Relaxed structures: Al0.3125Ga0.6875N/AlN on AlN(0001)

Each layer is strained to the substrate's lattice, and an alloy is one quasirandom cell.

A superlattice of the two layers (Al31Ga17N48), relaxed in r2SCAN:
96
Lattice="6.204 0 0 -3.102 5.3728 0 0 0 30.4093" pbc="T T T"
N -0.033 1.771 0.623
N 3.136 1.768 0.631
N -1.548 4.479 0.611
N 1.549 4.518 0.631
Ga 1.549 0.898 1.288
Al 4.656 0.897 1.277
Ga 0.001 3.578 1.286
Ga 3.101 3.581 1.276
N 1.519 0.915 3.243
N 4.688 0.916 3.18
N 0.001 3.543 3.238
N 3.103 3.582 3.22
Al -0.006 1.788 3.858
Ga 3.11 1.786 3.872
Ga -1.548 4.477 3.88
Ga 1.55 4.486 3.866
N -0.003 1.792 5.755
N 3.104 1.79 5.827
N -1.549 4.476 5.829
N 1.549 4.478 5.816
Ga 1.54 0.901 6.474
Ga 4.663 0.898 6.477
Ga 0.002 3.572 6.482
Ga 3.099 3.584 6.486
N 1.514 0.88 8.433
N 4.69 0.877 8.428
N 3.099 3.619 8.444
N 0.002 3.578 8.454
Al -0.003 1.791 9.047
Al -1.549 4.478 9.033
Al 1.548 4.481 9.045
Ga 3.104 1.787 9.055
N -0.035 1.772 10.937
N -1.548 4.48 10.92
N 1.547 4.52 10.942
N 3.135 1.769 11.004
Ga 1.541 0.895 11.614
Al 4.663 0.893 11.606
Ga 0 3.579 11.603
Ga 3.1 3.59 11.601
N 4.692 0.914 13.508
N 3.103 3.586 13.544
N 1.515 0.914 13.568
N 0.001 3.543 13.561
Al -0.006 1.788 14.192
Ga 3.11 1.786 14.191
Ga -1.548 4.478 14.207
Ga 1.55 4.486 14.198
N -0.004 1.79 16.095
N 3.105 1.79 16.151
N -1.551 4.477 16.161
N 1.551 4.48 16.155
Al 1.545 0.9 16.725
Al 4.658 0.899 16.731
Al 0 3.575 16.727
Al 3.101 3.581 16.737
N 1.548 0.898 18.615
N 4.656 0.897 18.619
N 0.001 3.578 18.617
N 3.101 3.581 18.623
Al 0 1.791 19.221
Al 3.101 1.79 19.215
Al -1.551 4.478 19.212
Al 1.55 4.477 19.215
N 0 1.791 21.106
N 3.102 1.79 21.103
N -1.55 4.478 21.101
N 1.55 4.478 21.103
Al 1.551 0.895 21.701
Al 4.652 0.895 21.7
Al 0 3.582 21.701
Al 3.102 3.582 21.698
N 1.551 0.895 23.587
N 4.653 0.895 23.587
N -0.001 3.582 23.587
N 3.102 3.582 23.586
Al 0 1.791 24.183
Al 3.102 1.791 24.182
Al -1.551 4.477 24.185
Al 1.551 4.477 24.183
N 0 1.791 26.069
N 3.102 1.791 26.068
N -1.552 4.477 26.073
N 1.552 4.476 26.069
Al 1.551 0.897 26.666
Al 4.653 0.895 26.662
Al 0.001 3.581 26.667
Al 3.101 3.581 26.668
N 4.653 0.895 28.545
N 1.552 0.898 28.553
N 0.002 3.581 28.553
N 3.1 3.58 28.557
Al -0.003 1.789 29.146
Al 3.105 1.788 29.15
Al -1.55 4.478 29.141
Al 1.55 4.481 29.15
